Relaxed point defects in Bi2OS2 (P4/nmm)

Each is one defect in a periodic cell, named by the atoms that it adds and removes. Nearby atoms may have rearranged, and its site needn't be the most stable one. Unless it was free, the lattice is the bulk crystal's, which may come from another functional.

One S vacancy (Bi32O16S31), relaxed in HSE06+D3(BJ):
79
Lattice="7.814 7.814 0 -7.814 7.814 0 0 0 13.6492" pbc="T T T"
O -0.963 0.977 0.013
O -2.925 2.924 0.006
O 0.977 2.917 0.013
O -4.89 4.889 0.006
O -0.971 4.879 0.006
O 2.924 4.879 0.006
O -2.935 6.843 0.006
O 0.977 6.834 0.005
O 4.889 6.843 0.006
O -6.837 6.851 0.013
O -4.897 8.791 0.013
O -0.98 8.791 0.005
O 2.933 8.791 0.005
O -2.935 10.738 0.006
O 0.977 10.747 0.005
O -0.971 12.703 0.006
Bi 0.977 0.977 1.238
Bi 0.977 4.873 1.246
Bi -2.941 8.791 1.246
Bi 0.977 8.791 1.234
Bi 4.895 8.791 1.246
Bi 0.977 12.709 1.246
Bi -2.93 4.884 1.277
Bi 4.884 4.884 1.277
S -0.971 6.843 2.516
S 2.924 6.843 2.516
S -0.971 10.738 2.516
S 2.924 10.738 2.516
S -1.02 2.974 2.583
S 2.974 2.974 2.583
S -4.84 6.794 2.583
S 6.794 6.794 2.583
Bi -0.971 6.843 4.995
Bi 2.924 6.843 4.995
Bi -0.971 10.738 4.995
Bi 2.924 10.738 4.995
Bi -0.912 2.866 5.073
Bi 2.866 2.866 5.073
Bi -4.948 6.902 5.073
Bi 6.902 6.902 5.073
S -2.93 4.884 5.388
S 4.884 4.884 5.388
S 0.977 4.926 5.641
S -2.888 8.791 5.641
S 4.841 8.791 5.641
S 0.977 12.655 5.641
S 0.977 8.791 5.669
S -0.981 6.833 8.001
S 2.935 6.833 8.001
S -0.981 10.749 8.001
S 2.935 10.749 8.001
S -0.971 2.924 8.06
S 2.924 2.924 8.06
S -4.89 6.843 8.06
S 6.843 6.843 8.06
Bi -2.93 4.884 8.612
Bi 0.977 4.899 8.636
Bi 4.884 4.884 8.612
Bi -2.915 8.791 8.636
Bi 0.977 8.791 8.633
Bi 4.868 8.791 8.636
Bi 0.977 12.682 8.636
Bi 0.977 0.977 8.661
S 0.977 0.977 11.088
S -2.93 4.884 11.085
S 0.977 4.886 11.117
S 4.884 4.884 11.085
S -2.928 8.791 11.117
S 0.977 8.791 11.116
S 4.882 8.791 11.117
S 0.977 12.696 11.117
Bi -0.99 2.943 12.437
Bi 2.943 2.943 12.437
Bi -4.871 6.824 12.437
Bi -0.975 6.839 12.433
Bi 2.928 6.839 12.433
Bi 6.824 6.824 12.437
Bi -0.975 10.742 12.433
Bi 2.928 10.742 12.433

P in place of one S atom (Bi32O16PS31, charge +1), loosely relaxed in r2SCAN+rVV10:
80
Lattice="7.896 7.896 0 -7.896 7.896 0 0 0 13.9119" pbc="T T T"
O 2.932 4.889 0.047
O 0.957 6.88 0.014
O 4.914 6.861 0
O -4.963 8.86 0.001
O -1.012 8.855 0.022
O -3.004 10.829 0.036
O -1.032 12.811 0.006
Bi 0.906 0.906 1.152
Bi 0.902 4.923 1.234
Bi 4.964 4.963 1.238
Bi -2.972 8.799 1.234
Bi 4.902 8.88 1.246
Bi 0.984 12.798 1.244
Bi -2.997 4.898 1.273
Bi 0.968 8.861 1.273
S -4.907 6.817 2.55
S -1.087 2.988 2.555
S -1.003 6.898 2.62
S 2.936 6.9 2.605
S 6.865 6.871 2.572
S -0.998 10.839 2.603
S 2.948 10.849 2.58
S -5.354 10.429 3.127
P 1.398 1.416 4.542
Bi -0.919 3.007 5.071
Bi -4.912 7.005 5.062
Bi 3.002 6.982 5.106
Bi 6.99 6.997 5.082
Bi -0.925 10.913 5.102
Bi 3.015 10.914 5.1
Bi -0.96 6.943 5.151
S -2.904 4.99 5.486
S 5.165 5.172 5.467
S 1.046 8.945 5.488
S 5.007 8.946 5.468
S 1.059 12.89 5.461
S 1.069 5.005 5.553
S -2.884 8.943 5.552
Bi 3.049 3.053 5.72
S -0.943 2.983 8.427
S -4.897 6.94 8.433
S -0.954 6.931 8.434
S 2.996 6.927 8.441
S -0.953 10.879 8.439
S 2.993 10.877 8.423
S -0.943 14.837 8.433
S -4.892 10.888 8.587
Bi 0.975 0.983 8.825
Bi -2.958 4.946 8.781
Bi 0.968 4.98 8.839
Bi -2.913 8.87 8.839
Bi 1.002 8.899 8.807
Bi 4.937 8.9 8.785
Bi 1.005 12.839 8.787
Bi -2.907 12.883 8.835
S 0.962 0.962 11.299
S -2.967 4.929 11.3
S 0.965 4.935 11.339
S -2.954 8.86 11.34
S 0.975 8.863 11.321
S 4.919 8.86 11.3
S -2.961 12.824 11.334
S 0.97 12.814 11.299
Bi -1.035 2.951 12.637
Bi -4.944 6.862 12.637
Bi -1.008 6.888 12.639
Bi 6.861 6.862 12.609
Bi 2.931 10.827 12.647
Bi 2.947 2.947 12.702
Bi 2.917 6.879 12.674
Bi -1.017 10.813 12.674
O 0.96 2.931 13.904
O -1 4.92 13.904
O -2.975 6.899 13.898
O 2.938 8.858 13.911
O 6.861 8.851 13.864
O 0.964 10.836 13.905
O 4.91 10.835 13.889
O 2.941 12.809 13.895
O 0.953 14.759 13.856

P in place of one S atom (Bi32O16PS31, charge +3), loosely relaxed in r2SCAN+rVV10:
80
Lattice="7.896 7.896 0 -7.896 7.896 0 0 0 13.9119" pbc="T T T"
O -0.93 1.026 0.02
O -2.985 6.914 0.046
O -5.006 8.939 0.019
O 2.964 8.902 0.05
O -2.945 10.874 0.011
O 0.991 10.858 0.04
O 4.909 10.876 0.012
O -0.953 4.938 0.061
O 2.915 4.919 0.06
O 4.923 6.903 0.056
O 0.986 6.959 0.08
O -0.99 8.901 0.059
O -0.983 12.789 0.075
O 2.955 12.81 0.056
O 0.989 14.762 0.079
Bi -2.945 4.925 1.326
Bi 4.903 4.916 1.326
Bi -2.994 8.912 1.272
Bi 0.985 8.948 1.329
Bi 4.958 8.905 1.267
Bi -6.924 8.646 1.43
Bi 0.985 12.756 1.358
Bi 0.982 5.211 1.495
S -0.973 3.003 2.551
S 2.934 2.994 2.558
S -4.945 6.912 2.614
S -1.008 10.861 2.639
S 2.98 10.869 2.637
S -0.983 14.796 2.611
S -0.972 6.907 2.654
S 2.931 6.905 2.661
S 0.981 0.996 5.147
Bi -0.99 2.993 5.061
Bi 2.984 2.989 5.064
Bi -0.977 14.811 5.143
Bi -4.922 6.921 5.15
Bi -0.959 6.924 5.213
Bi 2.954 6.922 5.214
Bi -0.972 10.867 5.162
Bi 2.967 10.872 5.161
S -2.966 4.955 5.521
S 0.985 4.954 5.502
S 4.934 4.955 5.518
S -2.972 8.9 5.505
S 0.986 8.9 5.532
S 4.941 8.898 5.507
S 0.985 12.847 5.504
Bi 0.992 1.036 8.309
S -0.965 3.014 8.471
S 2.987 3.021 8.485
S -0.976 6.949 8.472
S 2.995 6.95 8.478
S -4.94 6.96 8.469
S 6.961 6.968 8.451
S -0.973 10.888 8.456
S 2.99 10.889 8.464
Bi 4.911 4.948 8.79
Bi -2.954 4.952 8.779
Bi -2.982 8.932 8.8
Bi 0.977 8.913 8.839
Bi 4.951 8.934 8.786
Bi 0.985 12.819 8.833
Bi 0.978 5.006 8.904
P -7.016 8.435 10.973
S -2.942 4.938 11.343
S 4.926 4.93 11.347
S -3.058 8.932 11.34
S 5.078 8.929 11.326
S 0.981 5.019 11.405
S 0.991 8.886 11.362
S 0.981 12.784 11.353
O 0.98 1.873 11.725
Bi -1.229 3.051 12.59
Bi -4.698 10.92 12.586
Bi -0.963 6.92 12.722
Bi 2.937 6.905 12.73
Bi 2.904 10.844 12.682
Bi -0.937 10.85 12.684
Bi -4.92 6.849 12.783
Bi -1.01 14.738 12.786

P in place of one S atom (Bi32O16PS31, charge +2, atomic moments summing to 0.6 μB), loosely relaxed in r2SCAN+rVV10:
80
Lattice="7.896 7.896 0 -7.896 7.896 0 0 0 13.9119" pbc="T T T"
O -0.944 1.039 0.011
O -0.936 4.913 0.05
O -4.984 8.944 0.01
O 2.954 8.915 0.048
O -2.936 10.874 0.008
O 0.984 10.865 0.034
O 4.904 10.875 0.008
O 2.899 4.907 0.051
O -2.946 6.913 0.054
O 4.903 6.909 0.054
O 0.983 6.962 0.085
O -0.984 8.915 0.05
O -0.981 12.794 0.067
O 2.952 12.799 0.062
O 0.984 14.766 0.076
Bi -2.95 4.926 1.3
Bi 4.912 4.922 1.3
Bi -2.991 8.908 1.26
Bi 4.953 8.906 1.259
Bi 0.982 8.954 1.323
Bi 0.982 12.776 1.337
Bi -6.917 8.654 1.411
Bi 0.983 5.202 1.482
S -0.966 2.993 2.562
S 2.931 2.993 2.566
S -4.954 6.928 2.606
S 6.921 6.923 2.604
S -1.008 10.866 2.643
S 2.975 10.866 2.641
S -0.966 6.911 2.654
S 2.927 6.91 2.655
Bi -0.983 2.979 5.072
Bi 2.974 2.98 5.073
S 0.985 0.993 5.236
Bi -4.929 6.924 5.151
Bi -0.964 6.918 5.206
Bi 2.957 6.916 5.207
Bi 6.922 6.922 5.151
Bi -0.977 10.87 5.162
Bi 2.971 10.87 5.16
S 4.933 4.95 5.499
S -2.962 4.95 5.499
S 0.984 4.952 5.496
S -2.967 8.897 5.5
S 0.987 8.897 5.523
S 4.938 8.894 5.497
S 0.988 12.847 5.495
S -4.918 6.908 8.388
S -0.962 14.808 8.377
S -0.967 2.98 8.486
S 2.975 2.984 8.495
S -0.978 6.932 8.458
S 2.983 6.93 8.457
Bi -6.916 8.871 8.525
S -0.978 10.867 8.466
S 2.987 10.867 8.464
Bi -2.954 4.934 8.782
Bi 4.912 4.936 8.784
Bi -2.994 8.909 8.794
Bi 0.978 8.9 8.84
Bi 4.953 8.908 8.792
Bi 0.98 12.818 8.819
Bi 0.978 4.979 8.882
P -6.923 8.491 11.181
S -2.962 4.964 11.331
S 4.939 4.962 11.331
S -3.032 8.91 11.333
S 5.009 8.912 11.332
S 0.987 12.844 11.339
S 0.985 5.049 11.382
S 0.988 8.892 11.358
O 0.992 2.018 11.868
Bi -1.215 3.029 12.562
Bi -4.715 10.916 12.558
Bi -4.93 6.879 12.736
Bi -0.97 6.919 12.722
Bi 2.935 6.914 12.722
Bi -0.944 10.864 12.689
Bi 2.91 10.862 12.688
Bi -1.002 14.776 12.738

P in place of one S atom (Bi64O32PS63, charge -1), relaxed in r2SCAN+rVV10:
160
Lattice="-15.792 0 0 0 -15.792 0 -7.896 -7.896 13.9119" pbc="T T T"
O -6.911 -12.833 0
O -6.911 -8.886 0.004
O -12.835 -6.911 0
O -8.888 -6.911 0.005
O -4.937 -6.911 0.004
O -0.99 -6.911 0
O -6.911 -4.935 0.004
O -6.911 -0.988 0
Bi -10.866 -14.807 1.247
Bi -2.956 -14.807 1.249
Bi -14.808 -10.866 1.247
Bi -10.856 -10.855 1.249
Bi -2.968 -10.854 1.249
Bi -14.808 -6.91 1.25
Bi -14.808 -2.955 1.248
Bi -10.856 -2.967 1.249
Bi -2.967 -2.966 1.25
Bi -14.806 -14.805 1.258
Bi -6.911 -14.807 1.25
Bi -6.912 -10.855 1.255
Bi -10.857 -6.91 1.254
Bi -6.912 -6.91 1.263
Bi -2.968 -6.91 1.254
Bi -6.912 -2.966 1.254
S -16.762 -16.768 2.575
S -12.848 -16.767 2.583
S -8.889 -16.783 2.597
S -4.932 -16.785 2.598
S -16.762 -12.853 2.583
S -12.848 -12.853 2.575
S -8.889 -12.836 2.599
S -4.932 -12.835 2.597
S -16.781 -8.892 2.597
S -12.833 -8.892 2.598
S -8.886 -8.889 2.599
S -4.936 -8.888 2.601
S -16.781 -4.936 2.598
S -12.833 -4.935 2.597
S -8.885 -4.939 2.6
S -4.935 -4.939 2.599
Bi -8.901 -16.788 5.111
Bi -4.926 -16.787 5.114
Bi -16.727 -16.723 5.098
Bi -12.892 -16.727 5.107
Bi -16.729 -12.89 5.109
Bi -12.895 -12.892 5.097
Bi -8.9 -12.828 5.114
Bi -4.925 -12.828 5.111
Bi -16.792 -8.901 5.111
Bi -12.83 -8.899 5.114
Bi -8.89 -8.89 5.122
Bi -4.937 -8.89 5.126
Bi -16.791 -4.924 5.113
Bi -12.83 -4.923 5.111
Bi -8.889 -4.935 5.126
Bi -4.936 -4.933 5.122
S -18.783 -18.782 5.474
S -14.815 -18.759 5.473
S -10.842 -18.779 5.472
S -6.914 -18.75 5.469
S -18.762 -14.812 5.474
S -10.865 -14.808 5.473
S -6.916 -14.811 5.465
S -14.811 -10.862 5.473
S -6.916 -10.871 5.469
S -18.781 -10.842 5.472
S -10.841 -10.841 5.472
S -18.754 -6.913 5.469
S -14.812 -6.915 5.466
S -10.87 -6.915 5.47
S -6.912 -6.915 5.478
P -14.812 -14.81 5.642
S -8.891 -16.778 8.444
S -4.939 -16.778 8.445
S -8.892 -12.837 8.445
S -4.939 -12.837 8.445
S -16.782 -8.887 8.444
S -12.84 -8.888 8.445
S -8.889 -8.886 8.448
S -16.782 -4.936 8.444
S -12.84 -4.936 8.444
S -4.942 -4.938 8.447
S -16.792 -16.787 8.46
S -12.832 -16.786 8.462
S -16.789 -12.831 8.462
S -12.833 -12.829 8.459
S -4.941 -8.886 8.451
S -8.889 -4.937 8.451
Bi -18.759 -18.757 8.789
Bi -10.862 -18.757 8.79
Bi -6.913 -18.752 8.794
Bi -14.81 -18.747 8.8
Bi -18.749 -14.809 8.799
Bi -14.811 -14.809 8.751
Bi -10.872 -14.809 8.801
Bi -6.913 -14.808 8.792
Bi -18.758 -10.861 8.789
Bi -14.811 -10.871 8.8
Bi -10.862 -10.86 8.789
Bi -6.914 -10.865 8.793
Bi -18.754 -6.912 8.794
Bi -14.81 -6.912 8.793
Bi -10.866 -6.913 8.794
Bi -6.914 -6.913 8.784
S -18.757 -18.751 11.305
S -14.811 -18.752 11.314
S -10.863 -18.751 11.305
S -6.914 -18.748 11.306
S -18.758 -14.804 11.313
S -14.811 -14.803 11.328
S -10.863 -14.804 11.313
S -6.914 -14.804 11.305
S -18.757 -10.858 11.305
S -14.811 -10.857 11.313
S -10.863 -10.857 11.305
S -6.914 -10.86 11.305
S -18.753 -6.908 11.306
S -14.81 -6.908 11.306
S -10.867 -6.908 11.306
S -6.914 -6.909 11.3
Bi -20.729 -20.728 12.655
Bi -16.781 -20.726 12.663
Bi -12.833 -20.726 12.663
Bi -8.885 -20.728 12.656
Bi -20.727 -16.78 12.663
Bi -16.771 -16.769 12.656
Bi -12.844 -16.769 12.655
Bi -8.887 -16.78 12.663
Bi -20.727 -12.832 12.663
Bi -16.77 -12.843 12.656
Bi -12.844 -12.843 12.655
Bi -8.887 -12.832 12.663
Bi -20.729 -8.885 12.656
Bi -16.781 -8.887 12.663
Bi -12.833 -8.887 12.663
Bi -8.885 -8.884 12.656
O -20.726 -22.703 13.896
O -16.782 -22.703 13.91
O -12.834 -22.703 13.91
O -8.89 -22.703 13.896
O -22.703 -20.725 13.896
O -18.755 -20.727 13.907
O -10.859 -20.727 13.908
O -20.729 -18.755 13.907
O -16.78 -18.754 13.91
O -12.837 -18.753 13.91
O -8.888 -18.755 13.908
O -22.703 -16.78 13.91
O -18.755 -16.778 13.91
O -10.861 -16.778 13.91
O -22.703 -12.833 13.91
O -18.754 -12.835 13.91
O -10.861 -12.835 13.909
O -20.729 -10.859 13.908
O -16.78 -10.86 13.91
O -12.837 -10.86 13.91
O -8.887 -10.86 13.907
O -22.703 -8.889 13.896
O -18.755 -8.886 13.908
O -10.859 -8.886 13.908

P in place of one S atom (Bi64O32PS63, atomic moments summing to 0.5 μB), relaxed in r2SCAN+rVV10:
160
Lattice="-15.792 0 0 0 -15.792 0 -7.896 -7.896 13.9119" pbc="T T T"
O -8.885 -14.806 0.007
O -4.938 -14.806 0.007
O -14.806 -12.828 -0.001
O -10.859 -12.831 0.009
O -6.91 -12.83 0.008
O -2.961 -12.831 0.009
O -12.833 -10.86 0.007
O -8.888 -10.856 0.004
O -4.934 -10.856 0.005
O -0.99 -10.859 0.008
O -14.806 -8.883 0.008
O -10.856 -8.887 0.005
O -2.964 -8.886 0.006
O -12.832 -6.91 0.007
O -0.99 -6.91 0.007
O -14.806 -4.936 0.008
O -10.857 -4.933 0.005
O -2.963 -4.932 0.006
O -12.832 -2.961 0.008
O -8.888 -2.963 0.004
O -4.934 -2.964 0.005
O -0.99 -2.961 0.008
O -14.806 -0.993 -0.001
O -10.859 -0.988 0.009
O -6.91 -0.989 0.008
O -2.96 -0.988 0.01
Bi -14.806 -14.806 1.251
Bi -10.861 -14.806 1.257
Bi -6.911 -14.805 1.262
Bi -2.96 -14.805 1.259
Bi -14.807 -10.86 1.258
Bi -10.856 -10.854 1.257
Bi -6.911 -10.853 1.26
Bi -2.966 -10.854 1.258
Bi -14.807 -6.91 1.262
Bi -10.854 -6.909 1.259
Bi -6.911 -6.909 1.258
Bi -2.966 -6.91 1.26
Bi -14.806 -2.959 1.259
Bi -10.855 -2.965 1.258
Bi -6.911 -2.966 1.259
Bi -2.966 -2.965 1.258
S -16.75 -16.754 2.618
S -12.854 -16.756 2.619
S -8.883 -16.785 2.603
S -4.933 -16.786 2.603
S -16.75 -12.863 2.618
S -12.857 -12.862 2.618
S -8.883 -12.833 2.604
S -4.934 -12.833 2.602
S -16.779 -8.886 2.603
S -12.827 -8.887 2.604
S -8.882 -8.886 2.596
S -4.935 -8.885 2.598
S -16.781 -4.939 2.604
S -12.826 -4.938 2.602
S -8.882 -4.939 2.598
S -4.933 -4.939 2.596
Bi -16.78 -16.777 5.141
Bi -12.837 -16.779 5.142
Bi -8.88 -16.788 5.117
Bi -4.942 -16.788 5.119
Bi -16.781 -12.83 5.143
Bi -12.838 -12.833 5.14
Bi -8.879 -12.823 5.119
Bi -4.941 -12.824 5.117
Bi -16.79 -8.884 5.117
Bi -12.825 -8.882 5.119
Bi -8.877 -8.879 5.117
Bi -4.946 -8.878 5.121
Bi -16.79 -4.936 5.119
Bi -12.826 -4.936 5.117
Bi -8.877 -4.943 5.12
Bi -4.944 -4.939 5.118
S -18.793 -18.791 5.482
S -14.812 -18.764 5.485
S -10.824 -18.79 5.474
S -6.912 -18.757 5.475
S -18.767 -14.81 5.484
S -10.851 -14.805 5.483
S -6.912 -14.809 5.474
S -6.912 -10.858 5.475
S -18.795 -10.824 5.475
S -14.806 -10.85 5.485
S -10.825 -10.826 5.48
S -18.759 -6.911 5.473
S -14.809 -6.912 5.473
S -10.859 -6.912 5.475
S -6.91 -6.912 5.48
P -14.809 -14.807 5.585
S -12.838 -16.776 8.442
S -16.782 -12.835 8.449
S -12.834 -4.938 8.45
S -16.781 -16.778 8.458
S -8.888 -16.783 8.45
S -4.939 -16.781 8.452
S -12.836 -12.835 8.454
S -8.889 -12.833 8.452
S -4.941 -12.83 8.451
S -16.786 -8.883 8.451
S -12.835 -8.885 8.451
S -8.887 -8.883 8.453
S -4.94 -8.885 8.453
S -16.783 -4.937 8.451
S -8.889 -4.935 8.455
S -4.941 -4.937 8.453
Bi -14.808 -14.807 8.742
Bi -18.765 -18.763 8.802
Bi -14.807 -18.763 8.806
Bi -10.854 -18.763 8.805
Bi -6.912 -18.753 8.805
Bi -18.765 -14.807 8.809
Bi -10.852 -14.809 8.808
Bi -6.912 -14.808 8.804
Bi -18.762 -10.854 8.804
Bi -14.81 -10.852 8.808
Bi -10.851 -10.851 8.803
Bi -6.914 -10.863 8.806
Bi -18.754 -6.911 8.807
Bi -14.808 -6.912 8.806
Bi -10.863 -6.912 8.807
Bi -6.912 -6.912 8.804
S -18.76 -18.752 11.315
S -14.808 -18.752 11.32
S -10.862 -18.752 11.317
S -6.915 -18.747 11.318
S -18.762 -14.804 11.321
S -14.811 -14.803 11.267
S -10.861 -14.805 11.32
S -6.915 -14.804 11.318
S -18.76 -10.854 11.316
S -14.81 -10.852 11.321
S -10.861 -10.854 11.316
S -6.914 -10.86 11.318
S -18.754 -6.907 11.318
S -14.81 -6.907 11.319
S -10.866 -6.907 11.319
S -6.914 -6.907 11.315
Bi -20.727 -20.727 12.665
Bi -16.78 -20.73 12.67
Bi -12.832 -20.729 12.67
Bi -8.885 -20.727 12.666
Bi -20.73 -16.78 12.669
Bi -16.784 -16.783 12.665
Bi -12.829 -16.782 12.666
Bi -8.881 -16.779 12.67
Bi -20.73 -12.831 12.67
Bi -16.784 -12.827 12.666
Bi -12.828 -12.827 12.666
Bi -8.881 -12.831 12.67
Bi -20.727 -8.885 12.666
Bi -16.78 -8.881 12.669
Bi -12.831 -8.881 12.67
Bi -8.885 -8.884 12.666
O -20.724 -22.702 13.91
O -8.889 -22.702 13.91
O -14.807 -16.777 13.908
O -16.779 -14.806 13.906
O -12.835 -14.805 13.907
O -14.806 -12.834 13.907

One S vacancy (Bi32O16S31, charge +2), loosely relaxed in r2SCAN+rVV10:
79
Lattice="7.8959 7.8959 0 -7.8959 7.8959 0 0 0 13.9126" pbc="T T T"
O -2.956 2.97 0.004
O -4.922 4.942 0.01
O -0.999 4.922 0.011
O 2.973 4.921 0.01
O -2.969 6.893 0.003
O 0.987 6.899 0.002
O 4.94 6.893 0.003
O -0.99 8.88 0.007
O 2.964 8.88 0.005
O -2.969 10.865 0.004
O 0.987 10.86 0.001
O -1 12.837 0.011
Bi 0.985 0.984 1.189
Bi -2.961 4.931 1.299
Bi 0.986 4.941 1.261
Bi -2.958 8.88 1.26
Bi 0.988 8.882 1.26
Bi 4.933 8.88 1.257
Bi -2.961 12.826 1.299
Bi 0.986 12.826 1.259
S -1 2.96 2.604
S -4.933 6.9 2.604
S -0.993 6.894 2.597
S 2.957 6.894 2.598
S 6.895 6.899 2.605
S -4.933 10.855 2.603
S -0.996 10.86 2.598
S 2.959 10.86 2.598
Bi -1.038 3.001 5.106
Bi -4.881 6.857 5.104
Bi -0.963 6.914 5.116
Bi 2.941 6.913 5.117
Bi 6.859 6.857 5.107
Bi -0.964 10.84 5.116
Bi 2.942 10.84 5.117
Bi -4.88 10.897 5.104
S -2.963 4.931 5.499
S 0.985 4.923 5.475
S -2.961 8.877 5.472
S 0.984 8.878 5.485
S 4.933 8.878 5.474
S -2.961 12.826 5.499
S 0.985 12.832 5.475
S -6.909 8.878 5.568
Bi -6.905 8.881 8.184
S -0.983 6.899 8.432
S 2.967 6.899 8.434
S -0.984 10.858 8.433
S 2.967 10.858 8.435
S -0.959 2.927 8.474
S -4.952 6.933 8.474
S -4.954 10.82 8.474
S -0.962 14.826 8.475
Bi -2.96 4.932 8.778
Bi 0.989 4.95 8.806
Bi -2.931 8.878 8.806
Bi 0.99 8.879 8.799
Bi 4.911 8.878 8.806
Bi -2.957 12.83 8.78
Bi 0.989 12.81 8.806
S -2.954 4.933 11.302
S 0.991 4.943 11.315
S -2.936 8.878 11.313
S 0.993 8.879 11.326
S 4.928 8.88 11.313
S -2.953 12.828 11.302
S 0.992 12.815 11.314
Bi -1.054 3.023 12.701
Bi 3.019 3.02 12.706
Bi -4.872 6.841 12.702
Bi -0.974 6.922 12.652
Bi 2.945 6.919 12.652
Bi -0.975 10.838 12.652
Bi 2.943 10.838 12.651
Bi -1.055 14.735 12.698
O -0.981 0.984 13.889
O 0.989 2.941 13.873
O -6.909 6.918 13.876
O -4.941 8.879 13.888

One S vacancy (Bi32O16S31), loosely relaxed in r2SCAN+rVV10:
79
Lattice="7.8959 7.8959 0 -7.8959 7.8959 0 0 0 13.9126" pbc="T T T"
O -4.936 4.941 0.007
O -0.985 4.93 0.006
O 2.96 4.933 0.007
O -0.983 8.885 -0.001
O 2.956 8.885 0.001
O -0.985 12.84 0.006
Bi 0.982 0.99 1.227
Bi -2.962 4.939 1.266
Bi 0.989 4.932 1.257
Bi 4.935 4.936 1.266
Bi -2.967 8.884 1.255
Bi 0.987 8.885 1.255
Bi 4.951 8.885 1.256
Bi 0.989 12.839 1.257
S -1.011 2.937 2.618
S -4.915 6.916 2.614
S -0.978 6.904 2.589
S 2.942 6.904 2.595
S 6.883 6.937 2.618
S -4.917 10.854 2.614
S -0.978 10.867 2.589
S 2.943 10.866 2.594
Bi -0.925 2.741 5.139
Bi -0.962 6.88 5.104
Bi 2.93 6.861 5.106
Bi -4.931 6.999 5.131
Bi 6.969 7.132 5.137
Bi -4.932 10.772 5.134
Bi -0.961 10.893 5.104
Bi 2.93 10.911 5.106
S -3.027 5.012 5.43
S -3.028 12.761 5.429
S 0.993 4.88 5.457
S -2.898 8.886 5.466
S 0.996 8.885 5.463
S 4.867 8.886 5.47
S 0.993 12.892 5.459
S -0.983 2.951 8.431
S -4.922 6.916 8.441
S -0.973 6.906 8.425
S 2.959 6.907 8.426
S 6.914 6.927 8.432
S -4.922 10.86 8.442
S -0.972 10.869 8.426
S 2.96 10.868 8.426
Bi 0.98 0.992 8.798
Bi -2.964 4.94 8.78
Bi 0.982 4.939 8.788
Bi 4.93 4.937 8.78
Bi -2.949 8.887 8.79
Bi 0.981 8.887 8.784
Bi 4.919 8.887 8.8
Bi 0.983 12.834 8.788
S -2.955 4.938 11.296
S 0.991 4.935 11.3
S -6.901 8.886 11.283
S -2.948 8.886 11.306
S 0.99 8.886 11.301
S 4.936 8.886 11.307
S -2.955 12.833 11.296
S 0.991 12.836 11.299
Bi -1 2.976 12.663
Bi 2.973 2.974 12.665
Bi -4.924 6.901 12.665
Bi -0.982 6.911 12.667
Bi 2.957 6.914 12.668
Bi 6.896 6.898 12.663
Bi -0.982 10.859 12.667
Bi 2.957 10.856 12.668
O -2.962 2.966 13.908
O 0.987 2.958 13.9
O -6.909 6.915 13.9
O -2.96 6.908 13.909
O 0.987 6.903 13.911
O 4.934 6.908 13.908
O -4.927 8.885 13.905
O 6.905 8.885 13.904
O -2.96 10.863 13.909
O 0.987 10.867 13.911

One S vacancy (Bi32O16S31, charge +1, atomic moments summing to 0.6 μB), relaxed in r2SCAN+rVV10:
79
Lattice="7.8959 7.8959 0 -7.8959 7.8959 0 0 0 13.9126" pbc="T T T"
Bi -6.908 8.879 1.224
Bi 0.988 8.88 1.247
Bi -2.96 4.931 1.293
Bi 0.987 4.922 1.254
Bi -2.972 8.88 1.254
Bi 4.947 8.88 1.253
Bi -2.96 12.829 1.293
Bi 0.987 12.838 1.254
S -1.001 2.967 2.591
S -4.928 6.894 2.592
S -0.998 6.895 2.576
S 2.964 6.894 2.576
S -4.928 10.862 2.592
S -0.998 10.86 2.576
S 2.964 10.861 2.577
S -1.001 14.788 2.592
Bi -0.97 2.942 5.109
Bi -4.945 6.918 5.11
Bi -0.983 6.905 5.1
Bi 2.966 6.904 5.1
Bi -4.945 10.837 5.11
Bi -0.983 10.85 5.099
Bi 2.966 10.852 5.1
Bi -0.971 14.813 5.11
S 0.98 0.981 5.438
S -2.967 4.93 5.479
S 0.982 4.933 5.466
S 4.929 4.93 5.479
S -2.964 8.878 5.467
S 0.981 8.878 5.469
S 4.928 8.879 5.465
S 0.981 12.824 5.465
S -0.984 6.901 8.427
S 2.967 6.902 8.427
S -0.984 10.856 8.427
S 2.966 10.855 8.427
S -0.941 2.915 8.468
S -4.963 6.938 8.47
S -4.964 10.816 8.47
S -0.942 14.84 8.467
Bi -2.964 4.932 8.801
Bi 0.988 4.935 8.774
Bi -2.956 8.878 8.777
Bi 0.988 8.878 8.778
Bi 4.928 8.878 8.775
Bi -2.964 12.825 8.801
Bi 0.988 12.822 8.774
Bi 0.983 0.982 9.146
S -2.954 4.933 11.314
S 0.992 4.927 11.285
S -2.957 8.879 11.287
S 0.992 8.879 11.299
S 4.944 8.879 11.284
S -2.954 12.825 11.314
S 0.992 12.83 11.285
Bi -0.975 6.919 12.644
Bi 2.946 6.918 12.644
Bi -0.976 10.84 12.645
Bi 2.946 10.841 12.644
Bi -1.041 3.011 12.692
Bi -4.882 6.851 12.692
Bi -4.883 10.907 12.693
Bi -1.041 14.748 12.691
O -0.974 0.984 13.884
O 0.987 2.941 13.874
O -2.951 2.965 13.9
O -4.927 4.944 13.904
O -0.993 4.92 13.905
O 2.969 4.919 13.904
O -6.909 6.921 13.874
O -2.971 6.899 13.898
O 0.988 6.9 13.899
O 4.945 6.898 13.899
O -4.947 8.879 13.884
O -0.991 8.88 13.905
O 2.967 8.88 13.903
O -2.971 10.86 13.899
O 0.988 10.859 13.898
O -0.993 12.839 13.906
